Relaxed structures from a DFT study of randomly placed Si atoms on Ru sites in Ru (P63/mmc); 3.1 per 100 lattice sites

They can include metastable forms, forms that only their symmetry keeps from distorting, and reference structures, such as a clean host or a free molecule. Many lattices were held, and may come from another functional. Learned potentials proposed many of the starting structures, and made any amorphous part.

A periodic cell (186 Ru and 6 Si atoms), relaxed in PBEsol with the lattice free:
192
Lattice="5.3682 -9.2987 -8.4826 10.7353 0.0034 8.4783 -5.3659 -9.2879 8.4723" pbc="T T T"
Ru 5.379 -10.842 -5.33
Ru 4.031 -8.523 -5.3
Ru 6.718 -8.539 -5.318
Ru 2.685 -12.393 -3.201
Ru 5.37 -12.411 -3.192
Ru 4.005 -10.061 -3.189
Si 6.713 -10.133 -3.245
Ru 9.418 -10.062 -3.192
Ru 5.382 -7.788 -3.172
Ru 8.031 -7.782 -3.164
Ru 2.683 -7.745 -3.195
Ru 4.039 -5.452 -3.185
Ru 2.695 -15.48 -1.08
Ru 1.341 -13.17 -1.066
Ru 6.711 -13.162 -1.078
Ru 4.031 -13.143 -1.062
Ru 2.683 -10.843 -1.063
Ru 5.384 -10.798 -1.081
Ru 8.04 -10.805 -1.073
Ru 10.733 -10.843 -1.083
Ru 1.35 -8.511 -1.081
Ru 3.993 -8.516 -1.065
Ru 9.416 -8.528 -1.054
Ru 12.068 -8.517 -1.063
Ru 2.705 -6.199 -1.064
Ru 5.378 -6.181 -1.057
Si 1.343 -3.868 -1.054
Ru 4.049 -3.901 -1.074
Si 6.708 -8.463 -0.996
Ru 8.052 -6.172 -1.049
Ru 0 -17.039 1.049
Ru 2.691 -17.035 1.044
Ru 6.712 -14.712 1.048
Ru 8.049 -12.38 1.043
Ru 4.029 -10.067 1.049
Ru 9.394 -10.07 1.042
Ru 1.35 -14.719 1.067
Ru 4.024 -14.708 1.05
Ru 0.003 -12.396 1.053
Ru 2.677 -12.377 1.054
Ru 5.371 -12.382 1.052
Ru 10.733 -12.389 1.051
Ru 1.336 -10.077 1.057
Ru 6.71 -10.058 1.071
Ru 12.075 -10.068 1.057
Ru 14.758 -10.068 1.055
Si 0.003 -7.747 1.058
Ru 2.685 -7.732 1.065
Ru 5.351 -7.742 1.083
Ru 8.051 -7.738 1.077
Ru 10.739 -7.748 1.063
Ru 13.423 -7.748 1.053
Ru 1.358 -5.411 1.054
Ru 4.027 -5.421 1.061
Ru 6.717 -5.423 1.06
Ru 9.397 -5.423 1.059
Ru 0 -3.107 1.065
Ru 2.676 -3.122 1.057
Ru 5.372 -3.086 1.052
Ru 1.345 -0.771 1.074
Ru 4.031 -17.792 3.176
Ru 0.008 -15.496 3.174
Ru 2.69 -15.506 3.171
Ru 5.369 -15.483 3.175
Ru 8.044 -15.499 3.17
Ru -1.341 -13.17 3.174
Ru 1.347 -13.167 3.174
Ru 4.024 -13.168 3.171
Ru 6.712 -13.157 3.157
Ru 9.391 -13.162 3.17
Ru 12.075 -13.164 3.175
Ru 0.002 -10.846 3.186
Ru 2.685 -10.838 3.173
Ru 5.363 -10.842 3.179
Ru 8.057 -10.84 3.182
Ru 10.736 -10.837 3.165
Ru 13.417 -10.847 3.168
Ru -1.336 -8.514 3.182
Ru 1.334 -8.512 3.186
Ru 4.024 -8.523 3.187
Ru 6.705 -8.517 3.156
Ru 9.4 -8.522 3.181
Ru 12.076 -8.521 3.175
Ru -0.003 -6.204 3.189
Ru 2.694 -6.18 3.181
Ru 5.365 -6.189 3.186
Ru 8.047 -6.183 3.192
Ru 10.739 -6.2 3.173
Ru 13.421 -6.197 3.181
Ru -1.349 -3.869 3.175
Ru 1.342 -3.876 3.152
Ru 4.02 -3.874 3.177
Ru 6.734 -3.881 3.168
Ru 9.392 -3.87 3.163
Ru 2.686 -1.563 3.162
Si 5.364 -1.546 3.157
Ru 5.378 -17.044 5.289
Ru 8.057 -17.039 5.293
Ru 1.348 -14.719 5.287
Ru 4.019 -14.73 5.289
Ru 6.716 -14.707 5.29
Ru 9.392 -14.711 5.288
Ru 12.078 -14.714 5.291
Ru -2.698 -12.398 5.298
Ru 0.004 -12.388 5.284
Ru 2.684 -12.391 5.306
Ru 5.363 -12.39 5.29
Ru 8.054 -12.391 5.291
Ru 10.734 -12.389 5.295
Ru -1.334 -10.071 5.294
Ru 1.342 -10.071 5.298
Ru 4.029 -10.069 5.284
Ru 6.704 -10.07 5.295
Ru 9.394 -10.068 5.286
Ru 12.091 -10.073 5.291
Ru -2.68 -7.732 5.291
Ru -0.007 -7.747 5.285
Ru 2.686 -7.741 5.301
Ru 5.371 -7.729 5.297
Ru 8.051 -7.747 5.286
Ru 10.732 -7.732 5.316
Ru -1.337 -5.401 5.296
Ru 1.34 -5.421 5.3
Ru 4.018 -5.402 5.295
Ru 6.716 -5.435 5.293
Ru 9.385 -5.436 5.292
Ru 12.076 -5.411 5.283
Ru 2.692 -3.12 5.29
Ru 5.351 -3.079 5.303
Si 8.062 -3.094 5.302
Ru 10.752 -3.085 5.299
Ru 6.677 -0.767 5.305
Ru 9.408 -17.822 7.419
Ru 5.37 -15.488 7.405
Ru 8.057 -15.484 7.409
Ru 10.736 -15.486 7.409
Ru 1.33 -13.16 7.409
Ru 4.021 -13.176 7.408
Ru 6.716 -13.161 7.422
Ru 9.395 -13.163 7.406
Ru -2.685 -10.829 7.408
Ru 0.001 -10.837 7.433
Ru 2.689 -10.838 7.412
Ru 5.367 -10.84 7.424
Ru 8.055 -10.835 7.414
Ru 10.735 -10.841 7.41
Ru -4.022 -8.51 7.419
Ru -1.347 -8.527 7.415
Ru 1.342 -8.511 7.407
Ru 4.03 -8.514 7.42
Ru 6.706 -8.518 7.402
Ru 9.406 -8.498 7.408
Ru 0 -6.188 7.422
Ru 2.682 -6.19 7.411
Ru 5.358 -6.188 7.415
Ru 8.048 -6.196 7.416
Ru 10.721 -6.197 7.417
Ru 6.732 -3.87 7.418
Ru 9.381 -3.881 7.412
Ru 4.017 -3.849 7.419
Ru 8.054 -1.551 7.426
Ru 10.741 -1.528 7.42
Ru 6.717 -14.71 9.53
Ru 9.394 -14.714 9.539
Ru 2.69 -12.39 9.547
Ru 5.37 -12.387 9.522
Ru 8.063 -12.372 9.534
Ru -1.332 -10.066 9.519
Ru 1.339 -10.063 9.529
Ru 4.028 -10.063 9.527
Ru 6.712 -10.067 9.549
Ru 9.399 -10.074 9.529
Ru -0.002 -7.733 9.52
Ru 2.688 -7.734 9.53
Ru 5.384 -7.74 9.534
Ru 8.04 -7.728 9.537
Ru 4.018 -5.411 9.532
Ru 6.705 -5.416 9.538
Ru 9.372 -5.418 9.538
Ru 8.058 -3.106 9.509
Ru 2.703 -10.855 11.646
Ru 5.355 -10.835 11.649
Ru 1.341 -8.496 11.645
Ru 4.027 -8.509 11.648
Ru 6.71 -8.514 11.649
Ru 8.047 -6.187 11.649
Ru 6.718 -13.159 11.672
Ru 8.055 -10.84 11.651
Ru 5.367 -6.191 11.656
Ru 4.041 -10.057 13.769
Ru 6.711 -10.059 13.776
Ru 5.362 -7.751 13.767

A periodic cell (186 Ru and 6 Si atoms), relaxed in PBEsol with the lattice free:
192
Lattice="-8.0463 9.293 -4.2477 -2.6848 4.6331 12.7189 10.7295 9.2891 -0.0105" pbc="T T T"
Ru -6.71 8.514 -3.185
Ru -5.364 10.838 -3.178
Ru -2.691 10.855 -3.196
Ru -4.029 13.141 -3.182
Ru -1.342 13.168 -3.183
Ru -0.019 15.479 -3.194
Ru 2.682 15.489 -3.187
Ru 1.34 17.806 -3.203
Ru -4.025 5.414 -1.069
Ru -1.346 5.417 -1.06
Ru -2.669 7.744 -1.074
Ru -0.026 7.732 -1.062
Si 2.628 7.776 -1.069
Ru 3.999 10.018 -1.098
Ru -6.704 10.068 -1.073
Ru -4.027 10.065 -1.069
Ru -1.344 10.059 -1.065
Ru 1.336 10.09 -1.071
Ru 6.711 10.063 -1.078
Ru -5.365 12.383 -1.063
Ru -2.681 12.384 -1.065
Ru 0 12.37 -1.07
Ru 2.681 12.382 -1.073
Ru 5.353 12.364 -1.054
Ru 8.048 12.382 -1.088
Ru -1.339 14.703 -1.068
Ru 1.339 14.711 -1.079
Ru 4.022 14.711 -1.086
Ru -0.018 17.044 -1.094
Ru 2.681 17.025 -1.084
Ru 1.365 5.458 -1.04
Ru -5.368 7.737 -1.047
Ru 5.379 6.198 1.043
Ru -6.719 8.505 1.038
Ru -4.036 8.507 1.042
Ru 3.989 8.457 1.037
Ru 2.674 10.821 1.035
Ru 5.341 10.81 1.023
Ru 8.046 10.837 1.042
Ru 6.685 13.143 1.035
Ru -1.338 13.152 1.047
Ru 4.027 13.153 1.03
Ru -0.007 15.465 1.041
Ru 2.68 15.474 1.04
Ru 5.359 15.482 1.032
Si -1.345 17.799 1.047
Ru 1.344 17.812 1.039
Ru 0 1.562 1.054
Ru 1.343 3.847 1.067
Ru -1.346 3.868 1.062
Si 2.678 6.123 1.133
Ru -2.674 6.186 1.057
Ru -0.026 6.199 1.061
Ru -1.352 8.511 1.061
Ru 1.336 8.485 1.058
Ru 6.697 8.519 1.068
Ru -8.049 10.834 1.052
Ru -5.362 10.839 1.056
Ru -2.69 10.835 1.054
Ru 0.006 10.814 1.055
Ru -6.709 13.155 1.06
Ru -4.017 13.166 1.06
Ru 1.328 13.169 1.051
Ru -2.67 15.468 1.051
Si 5.366 12.359 3.149
Ru -0.018 3.09 3.182
Ru -4.026 5.431 3.179
Ru -1.343 5.415 3.186
Ru 1.34 5.412 3.201
Ru 4.022 5.409 3.199
Si -5.369 7.75 3.169
Ru -2.685 7.716 3.183
Ru -0.02 7.734 3.18
Ru 2.681 7.737 3.199
Ru 5.364 7.747 3.155
Ru 3.995 10.043 3.163
Ru -6.695 10.075 3.174
Ru -4.027 10.073 3.177
Ru -1.348 10.057 3.172
Ru 1.34 10.061 3.178
Ru 6.72 10.055 3.153
Ru 9.387 10.064 3.167
Ru -8.038 12.37 3.183
Ru -5.363 12.386 3.166
Ru -2.687 12.369 3.176
Ru 0.018 12.381 3.174
Ru 2.685 12.377 3.156
Ru 8.041 12.382 3.162
Ru -4.019 14.709 3.172
Ru -1.341 14.7 3.174
Ru 1.344 14.699 3.167
Ru 4.025 14.718 3.171
Ru -2.671 17.028 3.166
Ru 0.014 17.033 3.176
Ru 2.685 17.004 3.166
Ru 1.349 19.347 3.159
Ru -1.349 3.851 5.308
Ru -2.679 6.189 5.3
Ru -0.007 6.191 5.312
Ru 2.681 6.189 5.283
Ru -4.029 8.508 5.315
Ru -1.343 8.512 5.297
Ru 1.35 8.512 5.305
Ru 4.016 8.514 5.297
Ru -8.048 10.834 5.29
Ru -5.361 10.839 5.296
Ru -2.679 10.835 5.309
Ru -0.002 10.829 5.292
Ru 2.68 10.822 5.267
Ru 5.344 10.832 5.287
Ru 8.063 10.831 5.289
Ru 4.043 13.138 5.291
Ru 6.698 13.147 5.295
Ru -9.388 13.159 5.293
Ru -6.705 13.16 5.295
Ru -4.026 13.16 5.297
Ru -1.342 13.158 5.279
Ru 1.344 13.153 5.302
Ru -5.361 15.482 5.278
Ru -2.684 15.478 5.296
Ru -0.008 15.478 5.283
Ru 2.685 15.477 5.271
Ru 5.363 15.487 5.302
Ru -4.028 17.814 5.293
Ru -1.339 17.801 5.264
Ru 1.344 17.804 5.284
Ru 4.036 17.799 5.291
Ru 0.004 20.122 5.277
Ru -1.341 5.416 7.419
Ru 1.339 5.418 7.421
Ru -5.364 7.737 7.397
Ru -2.674 7.74 7.427
Ru 0.004 7.738 7.427
Ru 2.685 7.736 7.413
Ru -6.704 10.062 7.413
Ru -4.022 10.064 7.427
Ru -1.337 10.069 7.413
Ru 1.339 10.063 7.421
Ru 4.023 10.057 7.412
Ru 6.708 10.05 7.422
Ru -8.047 12.383 7.426
Ru -5.368 12.382 7.412
Ru -2.679 12.379 7.41
Ru 0.007 12.386 7.387
Ru 2.688 12.379 7.389
Ru 5.369 12.376 7.382
Ru 8.05 12.382 7.415
Ru -6.703 14.704 7.41
Ru -4.025 14.707 7.413
Ru -1.341 14.707 7.401
Ru 1.347 14.708 7.375
Ru 4.025 14.707 7.403
Ru 6.715 14.704 7.418
Ru -5.374 17.046 7.409
Ru -2.681 17.027 7.401
Ru -0.001 17.028 7.396
Ru 2.683 17.025 7.414
Ru 1.338 19.35 7.389
Ru -1.339 19.351 7.407
Ru 0.001 21.671 7.396
Si 1.402 13.19 9.449
Ru -2.678 6.195 9.535
Ru -0.002 6.189 9.548
Ru -4.024 8.511 9.538
Ru -1.324 8.533 9.538
Ru 1.338 8.512 9.541
Ru -8.05 10.828 9.539
Ru -5.37 10.829 9.533
Ru -2.674 10.835 9.548
Ru 2.683 10.814 9.524
Ru 5.358 10.838 9.524
Ru 0.027 10.875 9.538
Ru -6.705 13.147 9.536
Ru -4.006 13.155 9.525
Ru -1.316 13.168 9.524
Ru 4.041 13.167 9.528
Ru 6.689 13.151 9.528
Ru -2.688 15.473 9.526
Ru -0.02 15.491 9.526
Ru 2.703 15.48 9.51
Ru 5.367 15.476 9.523
Ru -1.335 17.784 9.518
Ru 1.334 17.792 9.524
Ru 4.016 17.785 9.524
Ru 2.667 12.368 11.641
Ru 5.343 12.374 11.639
Ru -1.343 5.412 11.655
Ru -0.002 7.734 11.663
Ru -2.674 7.751 11.656
Ru 1.334 10.074 11.658
Ru 4.034 10.054 11.653
Ru 6.707 14.703 11.663

A periodic cell (186 Ru and 6 Si atoms), relaxed in PBEsol with the lattice free:
192
Lattice="1.3375 -2.3272 12.7134 -12.0705 -6.9686 0.006 6.7104 -11.6186 -4.237" pbc="T T T"
Ru -5.363 -17.04 -3.19
Ru -2.678 -17.038 -3.172
Ru -4.02 -14.715 -3.167
Ru -1.34 -14.717 -3.176
Ru 1.349 -14.731 -3.158
Ru 0.003 -12.388 -3.19
Ru 2.694 -12.393 -3.177
Ru 5.364 -12.393 -3.183
Ru 4.028 -10.065 -3.156
Ru -4.021 -17.818 -1.055
Ru -5.362 -15.496 -1.054
Ru -2.68 -15.489 -1.064
Ru 0.018 -15.501 -1.056
Ru -6.7 -13.161 -1.053
Ru -4.02 -13.165 -1.055
Ru -1.325 -13.163 -1.06
Ru 1.32 -13.179 -1.067
Si 4.041 -13.167 -1.08
Ru -2.683 -10.835 -1.055
Ru 0.003 -10.846 -1.063
Ru 2.686 -10.817 -1.074
Ru -4.009 -8.516 -1.068
Ru -1.34 -8.518 -1.08
Ru 1.353 -8.532 -1.062
Ru 4.032 -8.525 -1.069
Ru -2.678 -6.194 -1.072
Ru 0.006 -6.189 -1.067
Ru 2.685 -6.192 -1.059
Ru 1.344 -3.875 -1.054
Ru -8.041 -10.841 -1.049
Ru -5.354 -10.835 -1.047
Ru 5.359 -10.822 -1.05
Ru -6.695 -8.517 -1.048
Si -2.637 -7.712 0.998
Ru -5.351 -17.022 1.054
Ru -2.696 -17.038 1.064
Ru -6.688 -14.709 1.068
Ru -4.004 -14.716 1.066
Ru -1.336 -14.705 1.062
Si 1.364 -14.69 1.081
Ru -8.044 -12.394 1.064
Ru -5.361 -12.39 1.066
Ru -2.679 -12.395 1.06
Ru -0.02 -12.371 1.059
Ru 2.716 -12.41 1.055
Ru 5.369 -12.425 1.069
Ru -9.385 -10.063 1.063
Ru -6.704 -10.065 1.07
Ru -1.314 -10.112 1.063
Ru 1.329 -10.058 1.06
Si 4.017 -10.095 1.077
Ru -3.989 -10.033 1.083
Ru -10.722 -7.751 1.08
Ru -8.029 -7.745 1.063
Ru -5.328 -7.738 1.086
Ru 0.01 -7.73 1.053
Ru 2.655 -7.747 1.055
Ru -6.713 -5.419 1.06
Ru -4.039 -5.405 1.055
Ru -1.322 -5.415 1.052
Ru 1.351 -5.436 1.061
Ru -2.682 -3.09 1.057
Ru -0.002 -3.113 1.055
Ru -4.022 -17.824 3.177
Ru -1.338 -17.81 3.185
Ru -5.358 -15.488 3.184
Ru -2.68 -15.492 3.183
Ru 0.009 -15.49 3.193
Ru 2.676 -15.49 3.175
Ru -6.699 -13.157 3.185
Ru -4.02 -13.168 3.187
Ru -1.351 -13.16 3.187
Ru 1.344 -13.171 3.184
Ru 4.03 -13.17 3.161
Ru 6.72 -13.16 3.175
Ru -5.382 -10.854 3.186
Ru -2.662 -10.859 3.188
Ru -8.049 -10.847 3.184
Ru 0.001 -10.846 3.184
Ru 2.689 -10.847 3.181
Ru 5.357 -10.837 3.18
Si -4.077 -8.551 3.246
Ru -9.388 -8.519 3.186
Ru -6.72 -8.534 3.19
Ru -1.388 -8.53 3.164
Ru 1.317 -8.52 3.181
Ru 4.018 -8.525 3.178
Ru -8.048 -6.193 3.195
Ru -5.367 -6.156 3.18
Ru -2.706 -6.229 3.158
Ru -0.012 -6.186 3.172
Ru 2.684 -6.202 3.181
Ru -4.048 -3.87 3.183
Ru -1.337 -3.899 3.179
Ru 1.339 -3.874 3.191
Ru 0.01 -1.568 3.168
Si -4.02 -19.365 5.304
Ru -5.382 -17.041 5.306
Ru -2.67 -17.038 5.309
Ru 0.003 -17.04 5.305
Ru -6.701 -14.731 5.304
Ru -4.027 -14.722 5.305
Ru -1.349 -14.73 5.307
Ru 1.344 -14.713 5.272
Ru 4.027 -14.717 5.293
Ru -8.052 -12.396 5.302
Ru -5.367 -12.394 5.307
Ru -2.68 -12.395 5.303
Ru -0.003 -12.394 5.302
Ru 2.703 -12.399 5.298
Ru 5.351 -12.388 5.31
Ru -9.39 -10.072 5.304
Ru -6.713 -10.077 5.305
Ru -4.03 -10.076 5.318
Ru -1.342 -10.071 5.308
Ru 1.332 -10.071 5.299
Ru 4.019 -10.07 5.268
Ru -5.37 -7.75 5.32
Ru -10.729 -7.749 5.324
Ru -8.044 -7.732 5.301
Ru -2.706 -7.734 5.314
Ru -0.009 -7.746 5.291
Ru 2.672 -7.749 5.299
Ru -6.704 -5.434 5.31
Ru -4.027 -5.444 5.305
Ru -1.346 -5.436 5.295
Ru 1.338 -5.43 5.297
Ru -2.661 -3.087 5.303
Ru -0.024 -3.091 5.288
Ru -4.027 -17.827 7.44
Ru -1.336 -17.814 7.423
Ru -5.367 -15.489 7.415
Ru -2.683 -15.49 7.429
Ru 0.005 -15.493 7.428
Ru 2.683 -15.494 7.417
Ru -6.707 -13.167 7.427
Ru -4.025 -13.17 7.421
Ru -1.337 -13.173 7.417
Ru 1.347 -13.171 7.413
Ru 4.025 -13.167 7.398
Ru 6.714 -13.166 7.426
Ru 5.359 -10.851 7.418
Ru -8.047 -10.845 7.422
Ru -5.368 -10.847 7.429
Ru -2.675 -10.848 7.428
Ru -0.002 -10.846 7.421
Ru 2.687 -10.848 7.421
Ru -9.394 -8.52 7.417
Ru -6.711 -8.524 7.43
Ru -4.026 -8.52 7.415
Ru -1.343 -8.525 7.421
Ru 1.338 -8.524 7.414
Ru 4.021 -8.522 7.41
Ru -5.367 -6.195 7.426
Ru -2.683 -6.193 7.42
Ru -0.005 -6.2 7.394
Ru 2.678 -6.199 7.416
Ru -1.342 -3.879 7.433
Ru 1.335 -3.878 7.408
Ru -5.368 -17.04 9.544
Ru -6.707 -14.718 9.548
Ru -4.024 -14.72 9.537
Ru -1.341 -14.72 9.548
Ru -8.056 -12.381 9.54
Ru -2.683 -12.398 9.537
Ru 0 -12.401 9.53
Ru 2.679 -12.396 9.537
Ru -9.397 -10.087 9.546
Ru -6.708 -10.071 9.534
Ru -4.024 -10.067 9.536
Ru -1.344 -10.068 9.546
Ru 1.347 -10.068 9.533
Ru 4.022 -10.068 9.514
Ru 2.679 -7.752 9.536
Ru -8.044 -7.734 9.544
Ru -5.381 -7.745 9.538
Ru -2.694 -7.743 9.527
Ru -0.001 -7.745 9.53
Ru -4.023 -5.427 9.547
Ru -1.338 -5.409 9.538
Ru 1.336 -5.427 9.539
Ru -0.002 -3.117 9.528
Ru -5.362 -12.394 9.559
Ru 0.002 -6.196 11.649
Ru -8.042 -10.841 11.657
Ru -9.399 -8.519 11.67
Ru -6.705 -8.526 11.662
Ru -4.026 -8.517 11.662
Ru -5.361 -6.193 11.656
Ru -2.687 -6.194 11.657
Ru -1.344 -3.873 11.689
Ru 1.345 -3.882 11.651
